Relaxed crystal structures

BaSn3S4 (P21/m), relaxed in r2SCAN+rVV10:
{"group": "P2_1/m", "cell": {"a": 8.342, "b": 4.152, "c": 12.062, "beta": 90.67}, "sites": [["Ba", "2e", 0.0863, 0.25, 0.1649], ["Sn", "2e", 0.6018, 0.25, 0.1088], ["Sn", "2e", 0.6012, 0.25, 0.5995], ["Sn", "2e", 0.1273, 0.25, 0.6368], ["S", "2e", 0.1787, 0.25, 0.9153], ["S", "2e", 0.6391, 0.25, 0.8068], ["S", "2e", 0.1867, 0.25, 0.4282], ["S", "2e", 0.6831, 0.25, 0.324]]}

NaTlS3 (Cmc21), relaxed in r2SCAN+rVV10:
{"group": "Cmc2_1", "cell": {"a": 7.243, "b": 9.199, "c": 7.058}, "sites": [["Na", "4a", 0, 0.1065, 0.38], ["Tl", "4a", 0, 0.4357, 0.168], ["S", "4a", 0, 0.2011, 0.8062], ["S", "8b", 0.2247, 0.1644, -0.0137]]}
